Relaxed structures: C2/c YNbO4(010) on C2/c Nb2O5(111)

2 cells of YNbO4(010) on 1 of Nb2O5(111), with [100] along [1-10]; the film is strained by −2.4% and −3.5% in the plane and +2.6% along its normal. The learned potential PET-MAD placed the film on the substrate, for up to three pairs of terminations. DFT then relaxed up to 6 Å on each side of the interface, with the rest of the substrate held and the rest of the film rigid, and the same atoms of each slab alone.

The interface (40 Nb, 124 O and 16 Y atoms), relaxed in r2SCAN+rVV10:
180
Lattice="6.8332 0 0 -0.3883 7.3682 0 0 0 56" pbc="T T F"
O -0.254 6.371 7.027
O 2.692 7.025 7.169
O 6.514 2.395 7.471
O 1.671 4.183 7.601
O 4.66 4.442 7.778
Nb -0.199 4.576 7.837
Nb 6.727 0.646 8.018
O 3.405 2.09 8.462
Nb 3.293 0.105 8.807
Nb 3.178 3.858 8.763
O 5.26 0.157 8.974
O 1.313 0.682 9.208
O -0.064 5.028 9.528
O 2.535 5.734 9.712
O 1.753 3.264 10.365
O 4.32 3.903 10.5
O 3.353 1.001 10.991
O 6.299 1.596 11.229
Nb 1.397 1.613 11.282
Nb 1.265 5.206 11.278
O 0.848 6.925 11.589
O 4.806 6.37 11.8
Nb 4.864 0.742 12.164
O -0.214 4.363 12.169
Nb 4.718 4.37 12.198
O 2.693 5.004 12.534
O 1.722 2.103 12.961
O 4.289 2.685 13.088
O 3.504 0.209 13.709
O 6.071 0.791 13.836
O 4.711 5.258 14.264
Nb 2.931 2.139 14.621
O 0.795 5.88 14.555
Nb 2.707 5.877 14.564
O 2.591 3.87 14.989
O 6.547 3.267 15.114
O 1.51 1.257 15.548
Nb 6.431 1.26 15.539
Nb 6.207 4.998 15.482
O 4.427 1.879 15.839
O 3.067 6.347 16.266
O 5.634 6.928 16.394
O 4.849 4.453 17.014
O 0.583 5.034 17.142
O 6.445 2.133 17.569
O 2.529 2.755 17.86
Nb 4.441 2.752 17.869
Nb 4.277 6.382 17.926
O 4.325 0.746 18.294
O 1.448 0.142 18.42
Nb 1.108 1.874 18.788
Nb 0.943 5.504 18.844
O 2.856 5.501 18.853
O 5.773 6.123 19.145
O 4.801 3.222 19.572
O 0.535 3.803 19.699
O 6.583 1.328 20.32
O 2.317 1.909 20.447
O 0.957 6.376 20.874
O 3.879 7.006 21.131
Nb 6.005 3.255 21.242
Nb 5.814 7.006 21.209
O 5.681 4.988 21.609
O 2.791 4.383 21.714
Nb 2.645 2.406 22.131
Nb 2.478 6.13 22.058
O 4.562 2.388 22.164
O 0.665 2.99 22.472
O 6.619 0.138 22.872
O 2.307 0.688 23.03
O 3.77 6.184 23.62
O 1.18 5.548 23.68
O 2.648 3.273 24.249
O 5.571 3.824 24.358
Nb 1.076 0.177 24.609
Nb 0.694 3.912 24.572
O 0.601 1.887 25.028
O 4.512 1.367 25.237
O 6.045 6.597 25.294
Nb 4.135 6.694 25.306
Nb 4.181 3.187 25.375
O 2.186 7.147 25.741
O 3.712 5.007 26.175
O 0.556 4.361 26.302
O 2.071 2.63 27.37
O 4.759 2.955 27.372
O 4.55 7.128 27.471
O 0.51 7.35 27.547
Y -0.009 3.124 28.179
Y 2.512 6.729 28.172
Nb 3.289 2.996 28.633
Nb 5.994 6.9 28.626
O 6.369 5.07 29.207
O 2.928 4.799 29.253
O 3.247 1.262 29.445
O 6.46 1.239 29.515
O 1.377 2.974 30.05
O 4.866 3.211 30.121
O 1.173 6.868 30.129
O 4.458 6.647 30.169
Nb 1.433 1.232 30.915
Nb 4.673 4.926 30.917
Y 4.855 1.247 31.243
Y 1.263 4.917 31.19
O 0.08 0.925 32.138
O 2.802 1.576 32.116
O 3.28 4.593 32.079
O 6.072 5.244 32.073
O 5.095 2.743 33.003
O 1.019 3.422 33.004
O 1.484 6.427 33.003
O 4.242 7.106 33.004
Y 3.058 3.081 33.907
Y 6.28 6.766 33.907
Nb 6.474 3.082 34.178
Nb 2.863 6.766 34.178
O 3.035 1.089 35.017
O 6.69 1.39 35.015
O 6.258 4.773 35.017
O 3.079 5.074 35.015
O 4.647 2.932 35.708
O 1.468 3.231 35.71
O 1.036 6.616 35.708
O 4.69 6.915 35.71
Nb 4.861 1.24 36.547
Nb 1.25 4.924 36.547
Y 1.445 1.24 36.819
Y 4.668 4.924 36.819
O 3.483 0.902 37.723
O 6.241 1.578 37.721
O -0.128 4.587 37.723
O 2.63 5.262 37.721
O 1.678 2.743 38.609
O 4.436 3.422 38.61
O 4.9 6.427 38.609
O 0.825 7.106 38.61
Y 6.474 3.081 39.513
Y 2.864 6.766 39.513
Nb 3.057 3.082 39.784
Nb 6.279 6.766 39.784
O 6.452 1.089 40.624
O 3.273 1.39 40.621
O 2.841 4.773 40.624
O 6.496 5.074 40.621
O 1.23 2.932 41.314
O 4.884 3.231 41.317
O 4.453 6.616 41.314
O 1.274 6.915 41.317
Nb 1.444 1.24 42.154
Nb 4.667 4.924 42.154
Y 4.862 1.24 42.426
Y 1.251 4.924 42.426
O 0.066 0.902 43.33
O 2.824 1.578 43.328
O 3.288 4.587 43.33
O 6.047 5.262 43.328
O 5.088 2.748 44.243
O 1.022 3.417 44.244
O 1.477 6.432 44.243
O 4.245 7.101 44.244
Y 3.056 3.083 45.119
Y 6.279 6.767 45.119
Nb 6.471 3.083 45.411
Nb 2.86 6.768 45.411
O 3.042 1.123 46.205
O 6.678 1.359 46.202
O 6.264 4.807 46.205
O 3.067 5.043 46.202
O 4.724 2.955 46.994
O 1.381 3.212 46.997
O 1.113 6.639 46.994
O 4.604 6.896 46.997
Nb 4.854 1.242 47.848
Nb 1.244 4.926 47.848
Y 1.439 1.242 47.946
Y 4.661 4.926 47.946
O 6.31 1.274 48.949
O 2.699 4.958 48.949
O 3.4 1.209 48.951
O -0.21 4.893 48.951

The strained slab of C2/c YNbO4(010) alone (16 Nb, 64 O and 16 Y atoms), relaxed in r2SCAN+rVV10:
96
Lattice="6.8332 0 0 -0.3883 7.3682 0 0 0 35.84" pbc="T T F"
O 1.608 3.041 7.145
O 4.507 3.122 7.145
O 4.829 6.724 7.144
O 0.894 6.806 7.145
Y 6.474 3.08 8.129
Y 2.861 6.764 8.129
Nb 3.058 3.08 8.248
Nb 6.278 6.764 8.248
O 6.538 1.119 9.097
O 3.189 1.357 9.095
O 2.928 4.803 9.097
O 6.412 5.041 9.096
O 1.245 2.966 9.882
O 4.873 3.192 9.883
O 4.467 6.651 9.882
O 1.263 6.876 9.883
Nb 1.448 1.237 10.669
Nb 4.671 4.921 10.669
Y 4.865 1.237 10.964
Y 1.254 4.921 10.964
O 0.065 0.908 11.846
O 2.832 1.567 11.846
O 3.287 4.593 11.846
O 6.055 5.251 11.846
O 5.098 2.74 12.757
O 1.023 3.419 12.758
O 1.487 6.424 12.757
O 4.245 7.103 12.758
Y 3.061 3.078 13.661
Y 6.284 6.763 13.661
Nb 6.477 3.079 13.932
Nb 2.866 6.763 13.932
O 3.039 1.086 14.772
O 6.693 1.387 14.769
O 6.261 4.77 14.772
O 3.082 5.071 14.769
O 4.65 2.929 15.462
O 1.471 3.228 15.464
O 1.04 6.613 15.462
O 4.693 6.912 15.464
Nb 4.864 1.237 16.301
Nb 1.253 4.921 16.301
Y 1.449 1.237 16.573
Y 4.671 4.921 16.573
O 3.486 0.899 17.477
O 6.244 1.575 17.475
O -0.125 4.583 17.477
O 2.633 5.259 17.475
O 1.681 2.74 18.364
O 4.439 3.419 18.364
O 4.904 6.424 18.364
O 0.829 7.103 18.364
Y 6.478 3.078 19.267
Y 2.867 6.763 19.267
Nb 3.06 3.079 19.539
Nb 6.283 6.763 19.539
O 6.455 1.086 20.378
O 3.276 1.387 20.375
O 2.845 4.77 20.378
O 6.499 5.071 20.375
O 1.234 2.929 21.068
O 4.887 3.228 21.071
O 4.456 6.613 21.068
O 1.277 6.912 21.071
Nb 1.447 1.237 21.908
Nb 4.67 4.921 21.908
Y 4.865 1.237 22.18
Y 1.255 4.921 22.18
O 0.069 0.899 23.084
O 2.828 1.575 23.082
O 3.292 4.583 23.084
O 6.05 5.259 23.082
O 5.091 2.745 23.997
O 1.026 3.414 23.998
O 1.48 6.429 23.997
O 4.248 7.098 23.998
Y 3.059 3.08 24.873
Y 6.282 6.764 24.873
Nb 6.474 3.08 25.166
Nb 2.863 6.765 25.166
O 3.045 1.12 25.959
O 6.681 1.356 25.957
O 6.267 4.804 25.959
O 3.07 5.04 25.957
O 4.728 2.952 26.748
O 1.117 6.636 26.748
O 1.384 3.209 26.751
O 4.607 6.893 26.751
Nb 4.858 1.239 27.602
Nb 1.247 4.923 27.602
Y 1.442 1.238 27.701
Y 4.664 4.923 27.701
O 3.403 1.206 28.705
O 6.313 1.271 28.704
O -0.207 4.89 28.705
O 2.702 4.955 28.704
